Relaxed structures: Im-3m Na(110) on Pnma Ir3Si4(100)

7 cells of Na(110) on 4 of Ir3Si4(100), with [1-13] along [011]; the film is strained by +0.1% and −1.5% in the plane and +0.7% along its normal. The learned potential PET-MAD placed the film on the substrate, for up to three pairs of terminations. DFT then relaxed up to 6 Å on each side of the interface, with the rest of the substrate held and the rest of the film rigid, and the same atoms of each slab alone.

The interface (Ir48Na28Si64), relaxed in r2SCAN+rVV10:
140
Lattice="3.691 5.7901 0 -11.073 5.7901 0 0 0 43.2" pbc="T T F"
Si -10.154 6.241 7.236
Si -6.463 6.241 7.236
Si -2.772 6.241 7.236
Si 0.919 6.241 7.236
Si -4.617 3.456 8.145
Si -0.926 3.456 8.145
Si -8.308 9.246 8.145
Si -4.617 9.246 8.145
Ir -8.309 5.743 8.72
Ir -4.618 5.743 8.72
Ir -0.927 5.743 8.72
Ir 2.764 5.743 8.72
Ir -2.773 2.203 8.796
Ir 0.918 2.203 8.796
Ir -6.464 7.993 8.796
Ir -2.773 7.993 8.796
Si -6.463 4.491 9.73
Si -2.772 4.491 9.73
Si 0.919 4.491 9.73
Si -6.463 10.281 9.73
Si -0.926 1.642 10.514
Si -8.308 7.432 10.514
Si -4.617 7.432 10.514
Si -0.926 7.432 10.514
Ir -2.773 2.914 11.576
Ir 0.918 2.914 11.576
Ir -8.307 5.169 11.569
Ir -4.616 5.169 11.569
Ir -0.925 5.169 11.569
Ir 2.766 5.169 11.569
Ir -6.464 8.704 11.576
Ir -2.773 8.704 11.576
Si -10.152 6.434 12.138
Si -6.461 6.434 12.138
Si -2.77 6.434 12.138
Si 0.921 6.434 12.138
Si -4.614 3.342 13.147
Si -0.923 3.342 13.147
Si -8.305 9.132 13.147
Si -4.614 9.132 13.147
Si -8.305 5.942 13.921
Si -4.614 5.942 13.921
Si -0.923 5.942 13.921
Si 2.768 5.942 13.921
Ir -2.768 1.764 14.266
Ir 0.923 1.764 14.266
Ir -6.459 7.555 14.266
Ir -2.768 7.555 14.266
Ir -4.614 4.026 15.45
Ir -0.923 4.026 15.45
Ir -8.305 9.816 15.45
Ir -4.614 9.816 15.45
Si -10.15 5.638 15.795
Si -6.459 5.638 15.795
Si -2.768 5.638 15.795
Si 0.923 5.638 15.795
Si -2.768 2.448 16.569
Si 0.923 2.448 16.569
Si -6.459 8.238 16.569
Si -2.768 8.238 16.569
Si -8.305 5.144 17.567
Si -4.614 5.144 17.567
Si -0.923 5.144 17.567
Si 2.768 5.144 17.567
Ir -10.15 6.41 18.14
Ir -6.459 6.41 18.14
Ir -2.768 6.41 18.14
Ir 0.923 6.41 18.14
Ir -4.614 2.897 18.18
Ir -0.923 2.897 18.18
Ir -8.305 8.687 18.18
Ir -4.614 8.687 18.18
Si -6.459 4.149 19.196
Si -2.768 4.149 19.196
Si 0.923 4.149 19.196
Si -6.459 9.939 19.196
Si -0.92 1.266 19.962
Si -8.317 7.056 19.965
Si -4.617 7.055 19.965
Si -0.926 7.057 19.96
Ir -4.62 3.53 20.999
Ir -0.925 3.519 21.01
Ir -10.161 5.788 20.964
Ir -6.468 5.786 20.952
Ir -2.765 5.798 20.964
Ir 0.927 5.791 20.955
Ir -8.317 9.307 21.02
Ir -4.63 9.306 21.018
Si -2.774 2.25 21.582
Si 0.918 2.241 21.63
Si -6.473 8.031 21.599
Si -2.772 8.048 21.621
Si -8.323 5.408 22.569
Si -4.601 5.422 22.552
Si -0.932 5.404 22.567
Si 2.77 5.395 22.589
Si -0.935 2.736 23.336
Si -4.602 2.796 23.323
Si -8.294 8.525 23.358
Si -4.641 8.513 23.355
Ir -6.465 6.969 23.698
Ir 0.897 7.006 23.687
Ir -10.154 7.088 23.779
Ir -2.737 7.137 23.783
Ir -8.47 4.622 24.736
Ir -1.036 4.647 24.738
Ir -4.482 4.717 24.745
Ir 2.899 4.624 24.77
Si -2.782 3.185 25.017
Si 0.911 3.44 24.99
Si -6.438 3.506 24.959
Si -6.485 8.874 25.131
Na -0.952 1.414 26.405
Na -0.87 7.064 26.437
Na -4.21 7.56 26.623
Na -6.688 5.933 26.674
Na -8.716 8.656 27.389
Na -6.13 10.846 27.355
Na -3.192 4.481 27.535
Na -0.639 3.605 29.89
Na -6.519 4.347 29.873
Na -6.063 8.487 30.048
Na 2.435 5.361 30.055
Na -0.181 7.743 30.131
Na -3.367 6.231 30.31
Na -9.15 6.857 30.317
Na -0.995 1.553 33.106
Na -3.632 4.034 33.106
Na -0.468 5.689 33.106
Na -6.268 6.516 33.106
Na -3.105 8.17 33.106
Na -8.905 8.997 33.106
Na -5.741 10.652 33.106
Na -0.732 3.625 36.082
Na -6.532 4.452 36.082
Na 2.432 5.279 36.082
Na -3.368 6.106 36.082
Na -9.168 6.933 36.082
Na -0.204 7.761 36.082
Na -6.004 8.588 36.082

The strained slab of Im-3m Na(110) alone (Na28), relaxed in r2SCAN+rVV10:
28
Lattice="3.691 5.7901 0 -11.073 5.7901 0 0 0 22.4" pbc="T T F"
Na -1.016 1.599 6.833
Na -3.652 4.089 6.788
Na -0.468 5.7 6.804
Na -6.285 6.536 6.819
Na -3.123 8.198 6.812
Na -8.917 9.01 6.813
Na -5.769 10.68 6.772
Na -0.745 3.651 9.717
Na -6.558 4.47 9.709
Na 2.398 5.304 9.695
Na -3.394 6.13 9.695
Na -9.195 6.937 9.704
Na -0.245 7.813 9.695
Na -6.04 8.623 9.697
Na -1.012 1.574 12.699
Na -3.649 4.056 12.699
Na -0.485 5.71 12.699
Na -6.285 6.537 12.699
Na -3.121 8.191 12.699
Na -8.922 9.019 12.699
Na -5.758 10.673 12.699
Na -0.749 3.646 15.675
Na -6.549 4.473 15.675
Na 2.415 5.3 15.675
Na -3.385 6.128 15.675
Na -9.185 6.955 15.675
Na -0.221 7.782 15.675
Na -6.021 8.609 15.675

The interface (Ir48Na28Si64), relaxed in r2SCAN+rVV10:
140
Lattice="3.691 5.7901 0 -11.073 5.7901 0 0 0 43.2" pbc="T T F"
Si -0.928 1.752 7.27
Si -8.31 7.542 7.27
Si -4.619 7.542 7.27
Si -0.928 7.542 7.27
Ir -2.774 2.943 8.202
Ir 0.917 2.943 8.202
Ir -8.313 5.164 8.154
Ir -4.622 5.164 8.154
Ir -0.931 5.164 8.154
Ir 2.76 5.164 8.154
Ir -6.465 8.733 8.202
Ir -2.774 8.733 8.202
Si -10.158 6.415 8.596
Si -6.467 6.415 8.596
Si -2.776 6.415 8.596
Si 0.915 6.415 8.596
Si -4.617 3.32 9.727
Si -0.926 3.32 9.727
Si -8.308 9.11 9.727
Si -4.617 9.11 9.727
Si -8.307 5.943 10.44
Si -4.616 5.943 10.44
Si -0.925 5.943 10.44
Si 2.766 5.943 10.44
Ir -2.77 1.72 10.83
Ir 0.921 1.719 10.83
Ir -6.461 7.51 10.83
Ir -2.77 7.51 10.83
Ir -4.615 4.027 12.006
Ir -0.924 4.027 12.006
Ir -8.306 9.817 12.006
Ir -4.615 9.817 12.006
Si -10.15 5.638 12.351
Si -6.459 5.638 12.351
Si -2.768 5.638 12.351
Si 0.923 5.638 12.351
Si -2.768 2.448 13.125
Si 0.923 2.448 13.125
Si -6.459 8.238 13.125
Si -2.768 8.238 13.125
Si -8.305 5.144 14.123
Si -4.614 5.144 14.123
Si -0.923 5.144 14.123
Si 2.768 5.144 14.123
Ir -4.614 2.897 14.736
Ir -0.923 2.897 14.736
Ir -10.15 6.41 14.695
Ir -6.459 6.41 14.695
Ir -2.768 6.41 14.695
Ir 0.923 6.41 14.695
Ir -8.305 8.687 14.736
Ir -4.614 8.687 14.736
Si -6.459 4.149 15.752
Si -2.768 4.149 15.752
Si 0.923 4.149 15.752
Si -6.459 9.939 15.752
Si -0.923 1.254 16.505
Si -8.305 7.044 16.505
Si -4.614 7.044 16.505
Si -0.923 7.044 16.505
Ir -10.15 5.792 17.521
Ir -6.459 5.792 17.521
Ir -2.768 5.792 17.521
Ir 0.923 5.792 17.521
Ir -4.614 3.515 17.561
Ir -0.923 3.515 17.561
Ir -8.305 9.305 17.561
Ir -4.614 9.306 17.561
Si -2.768 2.249 18.134
Si 0.923 2.249 18.134
Si -6.459 8.039 18.134
Si -2.768 8.039 18.134
Si -8.305 5.343 19.131
Si -4.614 5.343 19.131
Si -0.923 5.343 19.131
Si 2.768 5.343 19.131
Si -4.625 2.744 19.912
Si -0.925 2.743 19.914
Si -8.304 8.541 19.906
Si -4.621 8.542 19.916
Ir -2.78 6.94 20.255
Ir 0.915 6.944 20.254
Ir -10.139 6.95 20.26
Ir -6.46 6.95 20.267
Ir -4.629 4.637 21.435
Ir 2.756 4.643 21.408
Ir -8.319 4.664 21.444
Ir -0.942 4.654 21.433
Si -2.77 3.078 21.797
Si 0.916 3.089 21.788
Si -6.463 8.874 21.805
Si -2.786 8.86 21.796
Si 0.873 6.234 22.536
Si -10.091 6.244 22.564
Si -2.82 6.213 22.555
Si -6.479 6.255 22.57
Si -4.622 3.513 23.631
Si -8.319 9.361 23.612
Si -0.921 3.572 23.657
Si -4.631 9.35 23.659
Ir 2.765 5.889 23.996
Ir -2.744 2.294 24.093
Ir 0.916 2.318 24.084
Ir -4.662 5.804 24.121
Ir -0.955 5.856 24.115
Ir -6.479 8.124 24.123
Ir -2.79 8.066 24.082
Ir -8.27 5.833 24.176
Si -6.451 4.479 25.046
Si -2.782 4.58 25.002
Si 0.948 4.664 24.979
Si -6.509 10.442 24.985
Na -8.584 8.481 26.636
Na -0.903 1.034 26.741
Na -4.31 2.779 26.717
Na -6.231 6.59 26.849
Na -3.217 6.872 26.761
Na -0.783 4.583 27.242
Na -4.847 9.908 27.202
Na -6.307 3.643 29.92
Na 2.662 4.49 29.863
Na -3.2 5.266 29.988
Na -8.943 6.244 29.989
Na 0.002 6.931 30.002
Na -0.532 2.758 30.142
Na -5.771 7.811 30.118
Na -0.788 0.753 33.002
Na -3.425 3.235 33.002
Na -0.261 4.889 33.002
Na -6.061 5.716 33.002
Na -2.898 7.371 33.002
Na -8.698 8.198 33.002
Na -5.534 9.852 33.002
Na -0.525 2.825 35.978
Na -6.325 3.652 35.978
Na 2.639 4.48 35.978
Na -3.161 5.307 35.978
Na -8.961 6.134 35.978
Na 0.003 6.961 35.978
Na -5.798 7.788 35.978

The interface (Ir48Na28Si64), relaxed in r2SCAN+rVV10:
140
Lattice="3.691 5.7901 0 -11.073 5.7901 0 0 0 43.2" pbc="T T F"
Si -4.613 2.576 7.292
Si -0.922 2.576 7.292
Si -8.304 8.366 7.292
Si -4.613 8.366 7.292
Ir -10.151 6.978 7.631
Ir -6.46 6.978 7.631
Ir -2.769 6.978 7.631
Ir 0.922 6.978 7.631
Ir -8.306 4.546 8.686
Ir -4.615 4.546 8.686
Ir -0.924 4.546 8.686
Ir 2.767 4.546 8.686
Si -2.769 3.057 9.025
Si 0.922 3.057 9.025
Si -6.46 8.847 9.025
Si -2.769 8.847 9.025
Si -10.149 6.178 9.794
Si -6.458 6.178 9.794
Si -2.767 6.178 9.794
Si 0.924 6.178 9.794
Si -4.612 3.535 10.794
Si -0.921 3.535 10.794
Si -8.303 9.325 10.794
Si -4.612 9.325 10.794
Ir -2.769 2.257 11.378
Ir 0.922 2.257 11.378
Ir -8.307 5.8 11.417
Ir -4.616 5.8 11.417
Ir -0.925 5.8 11.417
Ir 2.766 5.8 11.417
Ir -6.46 8.047 11.378
Ir -2.769 8.047 11.378
Si -6.459 4.536 12.422
Si -2.768 4.536 12.422
Si 0.923 4.536 12.422
Si -6.459 10.326 12.422
Si -0.923 1.641 13.176
Si -8.305 7.431 13.176
Si -4.614 7.431 13.176
Si -0.923 7.431 13.176
Ir -2.768 2.893 14.191
Ir 0.923 2.893 14.191
Ir -8.305 5.17 14.232
Ir -4.614 5.17 14.232
Ir -0.923 5.17 14.232
Ir 2.768 5.17 14.232
Ir -6.459 8.683 14.191
Ir -2.768 8.683 14.191
Si -10.15 6.436 14.805
Si -6.459 6.436 14.805
Si -2.768 6.436 14.805
Si 0.923 6.436 14.805
Si -4.614 3.342 15.802
Si -0.923 3.342 15.802
Si -8.305 9.132 15.802
Si -4.614 9.132 15.802
Si -8.305 5.942 16.577
Si -4.614 5.942 16.577
Si -0.923 5.942 16.577
Si 2.768 5.942 16.577
Ir -2.768 1.764 16.921
Ir 0.923 1.764 16.921
Ir -6.459 7.555 16.921
Ir -2.768 7.555 16.921
Ir -4.614 4.026 18.106
Ir -0.923 4.026 18.106
Ir -8.305 9.816 18.106
Ir -4.614 9.816 18.106
Si -10.15 5.638 18.451
Si -6.459 5.638 18.451
Si -2.768 5.638 18.451
Si 0.923 5.638 18.451
Si -2.768 2.448 19.225
Si 0.923 2.448 19.225
Si -6.459 8.238 19.225
Si -2.768 8.238 19.225
Si -8.3 5.145 20.23
Si -4.612 5.139 20.234
Si -0.921 5.139 20.236
Si 2.769 5.148 20.23
Ir -4.614 2.886 20.838
Ir -0.925 2.89 20.834
Ir -10.149 6.411 20.776
Ir -6.456 6.411 20.786
Ir -2.767 6.404 20.806
Ir 0.923 6.405 20.793
Ir -8.299 8.689 20.826
Ir -4.599 8.682 20.833
Si -2.775 4.139 21.888
Si 0.919 4.142 21.881
Si -6.453 4.151 21.875
Si -6.448 9.932 21.864
Si -0.914 1.24 22.622
Si -0.967 7.031 22.633
Si -8.284 7.078 22.611
Si -4.583 7.063 22.635
Ir -4.662 3.497 23.638
Ir -0.914 3.498 23.633
Ir -10.104 5.822 23.6
Ir 0.894 5.814 23.644
Ir -6.432 5.852 23.622
Ir -8.306 9.346 23.627
Ir -4.572 9.328 23.631
Ir -2.783 5.772 23.692
Si -2.785 2.28 24.15
Si 0.964 2.274 24.239
Si -6.441 8.123 24.19
Si -2.794 8.015 24.286
Si -8.286 5.395 25.143
Si 2.827 5.423 25.116
Si -0.917 5.246 25.231
Si -4.689 5.279 25.223
Na -1.152 2.334 26.668
Na -0.684 7.818 26.657
Na -7.044 3.699 27.025
Na -6.478 7.1 26.99
Na 1.312 4.265 27.11
Na -2.947 5.476 27.415
Na -10.029 5.739 27.352
Na -4.101 3.112 30.05
Na -0.86 4.739 30.037
Na 2.246 6.506 30.01
Na -9.331 8.043 30.103
Na -6.732 5.563 30.174
Na -3.586 7.36 30.177
Na -6.244 9.615 30.162
Na -1.197 2.702 33.089
Na 1.967 4.357 33.089
Na -3.833 5.184 33.089
Na -9.634 6.011 33.089
Na -0.67 6.838 33.089
Na -6.47 7.665 33.089
Na -3.306 9.32 33.089
Na -4.097 3.12 36.066
Na -0.933 4.774 36.066
Na -6.733 5.601 36.066
Na 2.231 6.429 36.066
Na -3.57 7.256 36.066
Na -9.37 8.083 36.066
Na -6.206 9.737 36.066
